Relaxed structures from a DFT study of interstitial H in amorphous In-Zn oxide (In:Zn = 1:3)

They can include metastable forms and reference structures, such as a clean host or a free molecule. Learned potentials proposed many of the starting structures, and made any amorphous part.

A periodic cell (HIn18O81Zn54, charge +1), relaxed in r2SCAN:
154
Lattice="12.3963 0 0 0 12.3963 0 0 0 12.3963" pbc="T T T"
Zn 5.504 2.068 0.088
O 10.415 2.109 0.241
O 2.61 4.519 0.176
In 10.141 6.81 0.178
O 1.783 7.252 0.213
O 11.13 8.735 0.246
Zn 5.152 11.335 0.338
O 1.567 1.475 0.35
Zn 7.262 4.462 0.413
O 9.111 5.027 0.617
Zn 3.35 8.197 0.934
Zn 7.103 8.785 0.908
Zn 0.653 5.707 1.018
O 1.213 10.256 1.101
Zn 12.243 2.032 1.191
Zn 8.701 2.225 1.158
O 4.692 6.685 1.249
O 4.649 0.702 1.294
O 5.715 3.709 1.384
Zn 12.185 11.529 1.366
O 8.732 8.06 1.534
O 6.501 10.508 1.504
Zn 2.76 0.935 1.817
O 12.056 3.857 1.817
In 3.84 4.728 1.797
In 8.411 11.216 1.774
O 11.41 6.568 2.044
Zn 10.51 8.988 2.079
O 7.913 0.737 2.177
O 10.397 10.955 2.282
In 10.212 4.652 2.4
O 12.099 0.641 2.647
O 1.942 5.461 2.647
Zn 5.94 0.754 2.707
O 8.583 3.361 2.822
O 3.376 8.513 2.845
Zn 1.999 9.955 2.898
H 5.55 10.858 3.026
O 6.846 6.025 3.115
O 2.295 2.365 3.216
Zn 0.962 3.885 3.279
In 5.219 7.403 3.28
O 2.319 11.908 3.26
In 6.485 4.004 3.491
In 8.35 7.389 3.611
O 4.431 4.375 3.792
O 6.716 8.73 3.788
O 5.483 11.467 3.801
Zn 10.783 12.107 3.844
Zn 8.443 1.7 3.86
O 10.097 8.595 3.928
O 0.86 8.587 3.994
O 6.498 1.948 4.113
O 9.842 5.744 4.141
In 2.252 6.96 4.054
In 11.587 7.076 4.187
In 1.023 1.008 4.261
Zn 3.53 2.954 4.648
Zn 3.677 11.66 4.648
O 0.008 2.96 4.796
O 8.527 11.1 4.841
O 9.92 1.12 4.876
Zn 6.765 10.32 4.875
O 4.081 6.915 5.009
O 0.709 5.934 5.198
O 11.832 11.018 5.298
O 4.058 1.103 5.431
Zn 8.512 5.146 5.513
In 10.082 9.878 5.622
O 2.956 10.165 5.591
O 6.64 4.374 5.712
Zn 5.877 1.24 5.818
Zn 10.766 2.614 5.811
O 8.22 7.031 5.795
In 0.949 9.532 5.938
Zn 0.864 4.123 6.115
Zn 8.719 0.156 6.18
Zn 5.089 5.48 6.19
O 11.515 8.073 6.222
O 1.223 0.629 6.278
O 2.7 3.452 6.394
O 9.34 3.771 6.523
In 3.952 8.689 6.632
O 5.914 9.893 6.602
Zn 9.857 7.284 6.891
O 7.323 1.203 6.954
Zn 7.51 3.162 7.058
O 1.989 7.956 7.145
In 7.088 8.176 7.122
Zn 12.223 11.998 7.141
In 2.928 1.367 7.206
Zn 0.4 6.678 7.16
O 5.24 7.199 7.187
O 9 9.087 7.249
O 10.064 11.743 7.37
O 11.136 2.325 7.764
O 0.107 4.783 7.825
O 1.006 10.466 7.918
Zn 10.539 4.275 8.1
O 4.215 0.007 8.297
Zn 2.805 4.214 8.28
O 4.651 4.773 8.25
Zn 5.581 10.883 8.3
O 9.862 6.159 8.389
Zn 9.141 10.51 8.575
Zn 10.364 0.813 8.663
Zn 0.337 2.331 8.795
O 2.273 2.33 8.932
O 7.207 3.686 8.912
Zn 1.498 8.593 8.949
O 4.06 9.637 8.859
Zn 2.682 11.101 8.856
Zn 5.1 6.545 8.991
O 7.054 7.206 9.01
O 0.048 7.301 9.104
O 12.187 0.207 9.173
O 7.319 10.387 9.335
Zn 10.646 7.76 9.529
In 8.283 5.642 9.748
O 10.54 9.758 9.724
Zn 12.262 10.704 9.658
Zn 5.444 3.893 9.819
O 2.066 4.895 9.945
Zn 0.243 5.528 9.873
O 9.008 0.65 10.032
O 9.739 4.001 10.06
Zn 4.235 0.701 10.179
In 8.272 2.55 10.244
Zn 7.635 8.606 10.262
O 4.173 7.073 10.576
O 1.218 9.589 10.593
O 2.484 12.17 10.555
O 0.178 2.65 10.742
Zn 4.524 9.029 10.656
Zn 7.482 11.759 10.749
O 9.16 7.391 10.793
O 4.414 2.582 10.872
Zn 0.687 0.633 11.029
O 6.584 5.188 11.087
In 2.262 3.033 11.174
O 5.751 12.37 11.187
Zn 2.683 6.101 11.32
Zn 11.059 3.723 11.542
O 6.299 8.478 11.631
Zn 10.364 10.145 11.611
Zn 10.115 0.455 11.699
O 11.79 5.558 11.688
Zn 5.612 6.637 11.914
Zn 2.257 10.794 11.888
O 11.713 11.771 11.855
O 7.425 2.484 12.098
O 8.849 11.264 12.095
Zn 0.612 8.701 12.266
O 3.905 9.848 12.32

A periodic cell (HIn18O81Zn54, charge +1), relaxed in HSE06:
154
Lattice="12.3963 0 0 0 12.3963 0 0 0 12.3963" pbc="T T T"
Zn 5.489 2.109 0.094
O 10.418 2.112 0.236
O 2.659 4.506 0.172
In 10.136 6.81 0.177
O 1.789 7.252 0.214
O 11.125 8.725 0.247
Zn 5.164 11.351 0.318
O 1.566 1.487 0.36
Zn 7.267 4.475 0.41
O 9.117 5.04 0.634
Zn 3.356 8.194 0.946
Zn 0.638 5.74 1.036
Zn 7.078 8.803 0.976
O 1.212 10.248 1.108
Zn 12.238 2.034 1.21
Zn 8.708 2.25 1.157
O 4.659 0.719 1.285
O 4.709 6.688 1.265
O 5.717 3.734 1.384
Zn 12.184 11.521 1.371
O 8.726 8.041 1.537
O 6.529 10.564 1.498
In 8.436 11.256 1.713
Zn 2.768 0.945 1.824
O 12.034 3.859 1.838
In 3.845 4.746 1.8
O 11.402 6.577 2.057
Zn 10.484 8.975 2.081
O 7.94 0.748 2.171
O 10.384 10.944 2.278
In 10.206 4.671 2.408
O 1.946 5.468 2.641
O 12.099 0.627 2.663
Zn 5.966 0.725 2.691
O 8.584 3.381 2.822
O 3.372 8.495 2.857
Zn 2.002 9.949 2.903
H 5.548 10.865 3.026
O 2.283 2.366 3.223
O 6.837 6.015 3.161
Zn 0.954 3.892 3.28
In 5.209 7.38 3.301
O 2.319 11.91 3.267
In 6.466 3.999 3.486
In 8.343 7.383 3.606
O 6.709 8.729 3.697
O 4.421 4.362 3.775
O 5.481 11.46 3.804
Zn 8.446 1.721 3.851
O 10.087 8.579 3.936
Zn 10.779 12.091 3.854
O 0.862 8.577 4.01
O 6.494 1.952 4.084
O 9.833 5.756 4.139
In 2.247 6.956 4.055
In 11.585 7.076 4.191
In 1.025 1.016 4.256
Zn 3.517 2.954 4.651
Zn 3.671 11.659 4.658
O 0.01 2.954 4.804
Zn 6.766 10.285 4.846
O 9.906 1.111 4.872
O 8.526 11.068 4.873
O 4.069 6.906 5.012
O 0.706 5.928 5.174
O 11.817 10.982 5.311
O 4.053 1.105 5.441
Zn 8.48 5.142 5.491
In 10.077 9.852 5.62
O 2.957 10.148 5.593
O 6.627 4.35 5.711
Zn 5.88 1.257 5.787
Zn 10.76 2.602 5.812
O 8.183 7.035 5.786
In 0.953 9.523 5.939
Zn 0.861 4.123 6.118
Zn 8.72 0.137 6.182
Zn 5.098 5.475 6.215
O 11.505 8.044 6.215
O 1.223 0.615 6.261
O 2.696 3.446 6.4
O 9.343 3.788 6.51
In 3.946 8.678 6.632
O 5.917 9.865 6.587
O 7.322 1.206 6.928
Zn 9.833 7.262 6.864
Zn 7.532 3.155 7.067
O 1.985 7.958 7.135
In 7.087 8.174 7.141
Zn 12.224 11.986 7.137
In 2.913 1.363 7.197
Zn 0.391 6.679 7.155
O 5.238 7.205 7.188
O 9.004 9.069 7.242
O 10.067 11.747 7.383
O 11.136 2.335 7.766
O 0.104 4.793 7.821
O 1.007 10.458 7.915
Zn 10.536 4.285 8.088
O 4.197 0.004 8.282
Zn 2.811 4.196 8.295
O 4.649 4.778 8.265
Zn 5.574 10.87 8.284
O 9.845 6.166 8.384
Zn 9.155 10.49 8.565
Zn 10.366 0.817 8.657
Zn 0.333 2.319 8.807
O 2.274 2.317 8.924
O 7.223 3.684 8.923
Zn 1.478 8.592 8.941
O 4.067 9.633 8.863
Zn 2.689 11.099 8.861
Zn 5.098 6.551 8.993
O 7.051 7.212 9.017
O 0.042 7.298 9.106
O 12.19 0.212 9.172
O 7.33 10.377 9.321
Zn 10.638 7.76 9.519
In 8.286 5.655 9.747
O 10.549 9.756 9.725
Zn 12.268 10.71 9.655
Zn 5.457 3.892 9.82
Zn 0.253 5.535 9.878
O 9.008 0.693 10.03
O 2.066 4.888 9.959
O 9.74 4.024 10.07
Zn 4.232 0.7 10.168
In 8.286 2.582 10.267
Zn 7.627 8.603 10.285
O 4.181 7.077 10.586
O 1.215 9.586 10.593
O 2.483 12.163 10.563
O 0.193 2.656 10.75
Zn 4.529 9.03 10.67
Zn 7.495 11.774 10.709
O 9.163 7.382 10.795
O 4.407 2.582 10.865
Zn 0.702 0.637 11.038
O 6.598 5.202 11.084
O 5.752 12.345 11.146
In 2.263 3.04 11.182
Zn 2.699 6.091 11.334
Zn 11.069 3.732 11.547
Zn 10.384 10.145 11.609
Zn 10.134 0.466 11.674
O 11.791 5.568 11.701
O 6.313 8.487 11.67
Zn 5.621 6.653 11.915
Zn 2.259 10.773 11.885
O 11.722 11.776 11.857
O 7.423 2.499 12.1
O 8.867 11.277 12.06
Zn 0.611 8.699 12.27
O 3.912 9.851 12.33

A periodic cell (HIn18O81Zn54, charge +1), relaxed in r2SCAN:
154
Lattice="12.3963 0 0 0 12.3963 0 0 0 12.3963" pbc="T T T"
In 10.301 6.773 0.011
Zn 5.482 2.173 0.165
O 2.525 4.603 0.223
O 11.111 8.732 0.17
O 10.414 2.125 0.252
O 1.821 7.337 0.274
Zn 5.172 11.445 0.33
O 1.591 1.531 0.36
Zn 7.276 4.543 0.422
O 9.068 5.237 0.633
Zn 7.031 9.01 0.706
Zn 3.38 8.354 0.861
Zn 0.705 5.709 1.029
O 1.27 10.277 1.107
Zn 8.672 2.121 1.163
Zn 12.253 2.059 1.202
O 4.667 0.773 1.309
O 4.633 6.816 1.276
O 5.655 3.866 1.36
Zn 12.227 11.556 1.368
O 6.368 10.576 1.619
Zn 2.793 1.025 1.84
O 12.061 3.902 1.796
In 3.791 4.83 1.829
O 8.555 8.702 1.78
O 11.42 6.634 1.967
Zn 10.59 8.991 2.032
In 8.425 11.006 2.049
O 7.995 0.62 2.203
In 10.194 4.673 2.322
O 10.535 10.954 2.29
H 4.569 9.915 2.353
O 3.913 9.232 2.6
Zn 6.008 0.556 2.7
O 12.194 0.697 2.656
O 8.576 3.393 2.727
O 1.898 5.5 2.723
Zn 2.027 10.044 2.939
O 6.925 6.113 2.985
O 2.339 2.472 3.231
In 5.313 7.487 3.244
Zn 0.917 3.875 3.294
O 2.375 11.985 3.277
In 6.47 4.099 3.453
In 8.396 7.455 3.639
Zn 8.401 1.755 3.823
O 4.428 4.624 3.845
Zn 10.845 12.171 3.798
O 6.471 2.068 3.947
O 1.055 8.536 3.944
O 10.191 8.583 3.897
O 9.888 5.743 4.069
In 11.622 7.073 4.132
In 1.114 1.055 4.3
In 2.22 6.748 4.331
O 6.725 8.585 4.309
O 5.598 11.86 4.28
O 8.563 11.05 4.639
Zn 3.579 3.112 4.671
Zn 3.723 11.757 4.692
O 9.904 1.139 4.81
O 0.015 2.951 4.824
O 3.993 7.449 4.796
Zn 6.674 10.416 4.829
O 0.589 5.875 5.262
O 11.88 11.041 5.282
O 3.987 1.322 5.444
Zn 5.897 1.037 5.538
Zn 8.641 5.062 5.467
In 10.116 9.907 5.562
O 2.918 10.31 5.64
O 6.745 4.316 5.689
Zn 10.782 2.536 5.839
O 8.343 6.914 5.788
In 0.969 9.541 5.905
Zn 8.707 0.106 6.052
Zn 0.813 4.066 6.202
O 11.549 8.113 6.19
O 1.219 0.734 6.345
O 2.71 3.641 6.427
O 9.371 3.712 6.548
Zn 5.334 5.231 6.537
In 3.961 8.767 6.573
O 5.886 9.896 6.651
O 7.29 1.12 6.809
In 7.03 8.121 6.835
Zn 9.884 7.33 6.907
Zn 7.555 3.018 7.031
O 5.163 7.102 7.05
O 1.996 7.938 7.069
O 8.945 9.105 7.124
Zn 12.25 12 7.131
In 2.982 1.454 7.225
Zn 0.354 6.713 7.188
O 10.034 11.747 7.306
O 11.137 2.302 7.798
O 0.076 4.81 7.869
O 0.997 10.452 7.917
Zn 10.53 4.25 8.125
O 4.214 0.031 8.317
Zn 2.801 4.28 8.311
Zn 5.58 10.919 8.294
O 4.68 4.79 8.365
O 9.899 6.175 8.391
Zn 9.092 10.5 8.486
Zn 10.335 0.767 8.669
Zn 0.364 2.237 8.784
O 7.055 7.224 8.845
O 3.992 9.635 8.799
Zn 2.665 11.164 8.809
O 2.292 2.381 8.941
O 7.214 3.645 8.891
Zn 1.544 8.632 8.905
Zn 5.096 6.657 8.953
O 0.071 7.35 9.117
O 12.172 0.186 9.157
O 7.319 10.438 9.337
Zn 10.647 7.802 9.491
In 8.26 5.668 9.684
O 10.492 9.785 9.692
Zn 12.245 10.693 9.663
Zn 0.25 5.53 9.814
Zn 5.485 3.905 9.899
O 2.084 4.935 9.976
O 9.023 0.657 10.095
O 9.721 4.028 10.08
Zn 7.621 8.613 10.105
Zn 4.238 0.739 10.198
In 8.271 2.555 10.28
O 2.462 12.225 10.528
O 4.159 7.111 10.561
Zn 4.515 9.079 10.575
O 1.223 9.607 10.588
O 0.198 2.629 10.726
O 9.14 7.411 10.753
Zn 7.508 11.748 10.807
O 4.398 2.625 10.927
Zn 0.669 0.64 11.049
O 6.585 5.246 11.069
O 5.777 0.025 11.16
In 2.258 3.076 11.206
Zn 2.653 6.175 11.331
Zn 11.092 3.668 11.486
O 6.295 8.482 11.507
O 11.855 5.509 11.644
Zn 10.271 10.155 11.589
Zn 10.072 0.41 11.812
Zn 5.58 6.674 11.916
Zn 2.259 10.845 11.851
O 11.712 11.769 11.858
O 7.41 2.575 12.14
O 3.946 9.949 12.206
O 8.802 11.234 12.221
Zn 0.619 8.758 12.263

A periodic cell (HIn18O81Zn54, charge +1), relaxed in HSE06:
154
Lattice="12.3963 0 0 0 12.3963 0 0 0 12.3963" pbc="T T T"
In 10.308 6.771 0.013
O 10.422 2.126 0.242
Zn 5.479 2.189 0.164
O 2.552 4.592 0.225
O 11.116 8.717 0.178
O 1.822 7.334 0.275
Zn 5.166 11.461 0.306
O 1.589 1.546 0.37
Zn 7.291 4.539 0.42
O 9.075 5.258 0.652
Zn 6.979 8.999 0.757
Zn 3.386 8.342 0.867
Zn 0.697 5.727 1.045
O 1.263 10.28 1.11
Zn 8.685 2.127 1.161
Zn 12.247 2.066 1.225
O 4.677 0.781 1.306
O 4.647 6.808 1.287
O 5.66 3.876 1.351
Zn 12.219 11.556 1.373
O 6.392 10.627 1.59
Zn 2.802 1.036 1.849
O 12.038 3.912 1.819
In 3.799 4.83 1.824
O 8.556 8.706 1.76
In 8.452 11.018 1.928
O 11.409 6.647 1.99
Zn 10.581 8.974 2.045
O 8.029 0.608 2.195
In 10.182 4.694 2.337
O 10.525 10.941 2.288
H 4.535 9.884 2.395
O 3.88 9.202 2.615
Zn 6.03 0.511 2.692
O 12.178 0.688 2.673
O 8.587 3.392 2.721
O 1.912 5.505 2.714
Zn 2.02 10.059 2.939
O 6.924 6.087 3.022
O 2.321 2.473 3.238
Zn 0.911 3.89 3.299
In 5.295 7.427 3.266
O 2.367 11.998 3.288
In 6.462 4.074 3.44
In 8.368 7.475 3.631
Zn 8.412 1.748 3.809
O 4.433 4.591 3.816
Zn 10.822 12.15 3.811
O 6.483 2.054 3.92
O 1.032 8.55 3.949
O 10.165 8.575 3.912
O 9.858 5.761 4.073
In 11.589 7.071 4.15
O 6.695 8.614 4.182
In 1.102 1.069 4.292
In 2.183 6.782 4.295
O 5.595 11.849 4.286
Zn 3.567 3.105 4.672
O 8.574 11.042 4.721
Zn 3.718 11.761 4.701
O 9.9 1.138 4.819
O 0.016 2.958 4.832
O 3.974 7.387 4.805
Zn 6.691 10.406 4.817
O 0.583 5.881 5.23
O 11.863 11.004 5.299
Zn 5.904 1.039 5.515
O 3.991 1.321 5.455
Zn 8.591 5.082 5.456
In 10.107 9.884 5.578
O 2.923 10.278 5.62
O 6.725 4.306 5.683
Zn 10.77 2.55 5.833
O 8.285 6.945 5.781
In 0.972 9.543 5.907
Zn 8.72 0.106 6.083
Zn 0.82 4.08 6.199
O 11.534 8.085 6.186
O 1.221 0.717 6.321
O 2.707 3.634 6.429
O 9.369 3.745 6.534
Zn 5.333 5.244 6.539
In 3.962 8.746 6.55
O 5.888 9.865 6.64
O 7.291 1.137 6.796
Zn 9.858 7.305 6.879
In 7.041 8.133 6.915
Zn 7.564 3.027 7.033
O 5.176 7.114 7.06
O 1.992 7.949 7.057
Zn 12.249 11.995 7.127
In 2.967 1.446 7.212
Zn 0.352 6.718 7.181
O 8.963 9.089 7.153
O 10.052 11.757 7.337
O 11.142 2.322 7.794
O 0.075 4.826 7.86
O 1.003 10.453 7.914
Zn 10.527 4.265 8.11
O 4.2 0.028 8.3
Zn 2.816 4.255 8.321
Zn 5.569 10.902 8.28
O 4.685 4.791 8.367
O 9.882 6.185 8.389
Zn 9.117 10.495 8.498
Zn 10.35 0.787 8.665
Zn 0.365 2.238 8.793
O 4.003 9.631 8.805
Zn 2.676 11.159 8.82
O 2.299 2.366 8.927
O 7.232 3.648 8.902
O 7.051 7.222 8.879
Zn 1.528 8.636 8.895
Zn 5.089 6.65 8.958
O 0.073 7.348 9.117
O 12.184 0.2 9.159
O 7.331 10.423 9.33
Zn 10.647 7.805 9.481
In 8.271 5.677 9.697
O 10.513 9.784 9.7
Zn 12.257 10.706 9.66
Zn 0.264 5.535 9.811
Zn 5.5 3.904 9.896
O 2.087 4.923 9.984
O 9.024 0.697 10.082
O 9.724 4.046 10.09
Zn 7.624 8.611 10.143
Zn 4.236 0.745 10.18
In 8.284 2.582 10.293
O 2.467 12.221 10.539
O 4.159 7.105 10.57
Zn 4.513 9.071 10.587
O 1.226 9.607 10.586
O 0.218 2.641 10.73
O 9.154 7.403 10.76
Zn 7.514 11.768 10.765
O 4.393 2.629 10.92
O 5.777 0.014 11.128
Zn 0.689 0.651 11.057
O 6.603 5.246 11.071
In 2.262 3.082 11.214
Zn 2.659 6.162 11.342
Zn 11.105 3.676 11.489
O 6.295 8.477 11.532
Zn 10.309 10.152 11.593
O 11.859 5.519 11.652
Zn 10.098 0.426 11.77
Zn 2.261 10.829 11.85
Zn 5.584 6.67 11.909
O 11.726 11.776 11.857
O 7.419 2.575 12.137
O 3.947 9.943 12.216
O 8.828 11.25 12.17
Zn 0.624 8.76 12.267

A periodic cell (HIn18O81Zn54, charge +1), relaxed in r2SCAN:
154
Lattice="12.3963 0 0 0 12.3963 0 0 0 12.3963" pbc="T T T"
O 2.529 4.524 0.146
Zn 5.49 2.13 0.155
O 10.455 2.134 0.168
In 10.244 6.898 0.188
O 1.788 7.244 0.182
O 1.589 1.509 0.343
O 11.277 8.745 0.336
Zn 5.152 11.403 0.266
Zn 7.286 4.471 0.449
O 9.012 5.302 0.72
Zn 3.347 8.181 0.921
Zn 0.66 5.67 0.968
Zn 8.752 2.072 1.132
O 1.248 10.263 1.103
Zn 12.266 2.089 1.162
O 4.694 0.722 1.273
O 5.666 3.77 1.339
O 4.643 6.645 1.266
O 8.684 8.725 1.401
Zn 6.642 8.972 1.368
Zn 12.299 11.65 1.351
O 6.556 10.893 1.534
In 8.669 11.005 1.649
Zn 2.839 1.028 1.808
O 12.019 3.905 1.793
In 3.759 4.679 1.766
O 11.39 6.587 2.072
O 8.284 0.541 2.2
H 9.224 8.705 2.22
Zn 11.555 9.043 2.324
O 10.678 10.835 2.331
In 10.149 4.644 2.367
Zn 6.15 0.269 2.611
O 12.131 0.736 2.646
O 1.896 5.486 2.619
O 8.582 3.313 2.717
O 3.307 8.476 2.837
Zn 2.169 10.063 2.862
O 6.849 5.942 3.13
O 2.303 2.481 3.177
O 2.347 11.993 3.229
Zn 0.901 3.936 3.285
In 5.104 7.147 3.32
In 6.447 3.896 3.442
O 6.587 8.662 3.428
Zn 8.463 1.66 3.82
O 4.428 4.485 3.75
In 8.237 7.3 3.773
O 9.969 8.506 3.783
O 0.61 8.634 3.768
Zn 10.81 12.143 3.793
O 6.527 1.865 3.865
In 2.125 7.027 3.986
In 1.073 1.099 4.248
O 9.729 5.66 4.179
In 11.44 6.95 4.229
O 5.552 11.732 4.257
Zn 3.685 11.715 4.643
Zn 3.539 3.063 4.656
Zn 6.635 10.237 4.681
O 12.362 3.006 4.794
O 8.457 10.95 4.818
O 9.911 1.063 4.89
O 3.942 6.934 5.039
O 0.661 5.961 5.162
O 11.784 10.974 5.29
O 3.96 1.258 5.397
O 2.894 10.105 5.403
Zn 5.881 0.909 5.467
In 10.034 9.81 5.531
Zn 8.398 5.077 5.604
O 6.564 4.279 5.698
Zn 10.717 2.588 5.805
O 8.087 6.995 5.877
In 0.904 9.566 5.852
Zn 8.654 0.04 6.123
Zn 0.811 4.147 6.133
O 11.425 8.043 6.149
O 1.183 0.667 6.265
Zn 5.106 5.411 6.326
O 2.659 3.566 6.392
In 3.93 8.651 6.522
O 5.862 9.816 6.539
O 9.264 3.703 6.56
O 7.215 1.08 6.803
Zn 9.789 7.266 6.916
Zn 7.405 2.985 7.028
O 1.923 7.994 7.033
Zn 0.357 6.709 7.138
Zn 12.18 12.002 7.096
In 2.935 1.401 7.174
O 5.231 7.178 7.199
O 9.007 9.065 7.243
In 7.057 8.24 7.281
O 10.038 11.736 7.362
O 11.141 2.352 7.752
O 0.025 4.848 7.806
O 1.013 10.488 7.866
Zn 10.474 4.26 8.105
Zn 5.551 10.869 8.248
Zn 2.789 4.247 8.256
O 4.642 4.793 8.293
O 4.181 12.383 8.254
O 9.819 6.165 8.419
Zn 10.327 0.833 8.6
Zn 9.166 10.479 8.581
Zn 0.35 2.275 8.758
O 2.287 2.345 8.905
O 7.173 3.624 8.882
Zn 1.494 8.646 8.861
O 4.052 9.618 8.87
Zn 2.687 11.11 8.854
Zn 5.071 6.577 9.025
O 12.17 0.231 9.143
O 0.051 7.348 9.082
O 7.009 7.27 9.153
O 7.323 10.306 9.313
Zn 10.641 7.783 9.519
Zn 12.276 10.739 9.612
O 10.585 9.765 9.738
Zn 5.455 3.884 9.826
Zn 0.235 5.552 9.823
In 8.275 5.686 9.814
O 2.061 4.927 9.911
O 9.001 0.687 9.994
Zn 4.265 0.717 10.13
O 9.698 4.026 10.087
In 8.233 2.563 10.268
Zn 7.601 8.638 10.489
O 1.279 9.643 10.526
O 2.5 12.204 10.548
O 4.219 7.097 10.645
O 0.203 2.657 10.697
Zn 4.533 9.052 10.686
Zn 7.529 11.733 10.699
O 9.197 7.443 10.837
O 4.423 2.58 10.881
Zn 0.713 0.653 11.013
O 5.763 12.283 11.041
In 2.277 3.032 11.129
O 6.594 5.179 11.102
Zn 2.7 6.106 11.291
Zn 11.098 3.72 11.474
Zn 10.176 0.467 11.614
O 11.788 5.572 11.66
Zn 10.481 10.111 11.652
O 11.78 11.791 11.846
O 6.316 8.505 11.915
Zn 2.288 10.841 11.887
Zn 5.67 6.649 11.977
O 8.96 11.269 11.983
O 7.433 2.496 12.148
Zn 0.702 8.716 12.132
O 3.913 9.864 12.346

A periodic cell (HIn18O81Zn54, charge +1), relaxed in HSE06:
154
Lattice="12.3963 0 0 0 12.3963 0 0 0 12.3963" pbc="T T T"
O 10.459 2.136 0.168
Zn 5.485 2.152 0.159
O 2.563 4.517 0.152
In 10.27 6.878 0.166
O 1.79 7.245 0.172
O 11.268 8.729 0.312
Zn 5.162 11.424 0.263
O 1.587 1.525 0.353
Zn 7.298 4.48 0.449
O 9.016 5.335 0.745
Zn 3.344 8.185 0.917
Zn 0.665 5.683 0.977
Zn 8.756 2.084 1.136
O 1.24 10.258 1.097
Zn 12.259 2.092 1.186
O 4.695 0.739 1.274
O 5.668 3.794 1.339
O 4.655 6.657 1.278
O 8.678 8.791 1.413
Zn 6.652 8.996 1.363
Zn 12.284 11.634 1.354
O 6.565 10.913 1.532
In 8.675 11.024 1.629
Zn 2.838 1.038 1.818
O 12.002 3.914 1.813
In 3.771 4.705 1.771
O 11.393 6.609 2.074
O 8.31 0.545 2.198
H 9.185 8.731 2.245
Zn 11.519 9.011 2.31
O 10.673 10.822 2.331
In 10.143 4.66 2.37
Zn 6.147 0.268 2.614
O 1.905 5.494 2.612
O 12.133 0.724 2.658
O 8.583 3.332 2.713
O 3.292 8.489 2.822
Zn 2.165 10.076 2.847
O 2.288 2.48 3.192
O 6.829 5.942 3.167
O 2.346 12.001 3.235
Zn 0.9 3.947 3.29
In 5.099 7.164 3.321
In 6.429 3.895 3.433
O 6.587 8.653 3.428
O 4.422 4.469 3.742
Zn 8.467 1.675 3.808
O 6.53 1.873 3.845
In 8.219 7.289 3.792
O 9.943 8.482 3.783
O 0.594 8.625 3.781
Zn 10.806 12.13 3.796
In 2.109 7.043 3.96
In 1.069 1.107 4.246
O 9.728 5.665 4.172
In 11.434 6.948 4.23
O 5.551 11.732 4.261
Zn 3.527 3.062 4.663
Zn 6.636 10.24 4.68
Zn 3.682 11.721 4.651
O 12.37 3.004 4.806
O 8.466 10.93 4.829
O 9.907 1.063 4.884
O 3.914 6.973 4.999
O 0.659 5.959 5.132
O 11.767 10.938 5.304
O 3.959 1.259 5.412
O 2.89 10.104 5.407
Zn 5.883 0.924 5.45
In 10.029 9.779 5.517
Zn 8.399 5.047 5.578
O 6.578 4.241 5.698
Zn 10.729 2.569 5.816
In 0.91 9.57 5.845
O 8.064 6.967 5.881
Zn 8.671 0.026 6.12
Zn 0.82 4.157 6.133
O 11.398 8.012 6.142
O 1.182 0.652 6.248
O 2.66 3.558 6.406
Zn 5.174 5.356 6.406
In 3.919 8.622 6.476
O 5.845 9.782 6.534
O 9.279 3.704 6.562
O 7.224 1.071 6.78
Zn 9.76 7.249 6.907
Zn 7.441 2.961 7.046
O 1.914 8.003 7.011
Zn 0.346 6.718 7.123
Zn 12.179 11.988 7.096
In 2.92 1.39 7.168
O 5.215 7.16 7.181
O 8.985 9.054 7.216
In 7.042 8.223 7.266
O 10.042 11.742 7.376
O 11.148 2.355 7.764
O 0.023 4.863 7.798
O 1.01 10.482 7.863
Zn 10.479 4.265 8.101
Zn 5.528 10.847 8.237
O 4.164 12.38 8.246
Zn 2.806 4.218 8.274
O 4.652 4.793 8.326
O 9.813 6.172 8.426
Zn 10.333 0.832 8.607
Zn 9.17 10.459 8.56
Zn 0.356 2.253 8.773
Zn 1.483 8.651 8.845
O 2.295 2.327 8.901
O 7.184 3.604 8.898
O 4.049 9.616 8.889
Zn 2.687 11.107 8.866
Zn 5.068 6.594 9.026
O 12.174 0.23 9.147
O 0.055 7.349 9.081
O 7.011 7.268 9.134
O 7.332 10.307 9.309
Zn 10.642 7.782 9.512
Zn 12.274 10.74 9.615
O 10.583 9.76 9.733
Zn 5.476 3.88 9.846
Zn 0.254 5.555 9.809
In 8.283 5.701 9.817
O 2.067 4.912 9.923
O 9.003 0.719 10.002
Zn 4.26 0.717 10.124
O 9.698 4.045 10.098
In 8.252 2.585 10.29
Zn 7.601 8.636 10.476
O 1.278 9.644 10.521
O 2.497 12.205 10.558
O 0.222 2.658 10.704
O 4.222 7.098 10.651
Zn 4.537 9.057 10.7
Zn 7.533 11.748 10.674
O 9.199 7.434 10.841
O 4.414 2.583 10.884
Zn 0.721 0.655 11.03
O 5.765 12.288 11.03
In 2.28 3.037 11.144
O 6.617 5.198 11.103
Zn 2.712 6.094 11.299
Zn 11.111 3.715 11.471
Zn 10.182 0.468 11.611
Zn 10.47 10.108 11.646
O 11.8 5.567 11.66
O 11.779 11.79 11.845
O 6.321 8.518 11.908
Zn 2.289 10.826 11.88
Zn 5.674 6.666 11.974
O 8.961 11.279 11.974
Zn 0.7 8.715 12.126
O 7.439 2.514 12.152
O 3.918 9.876 12.354
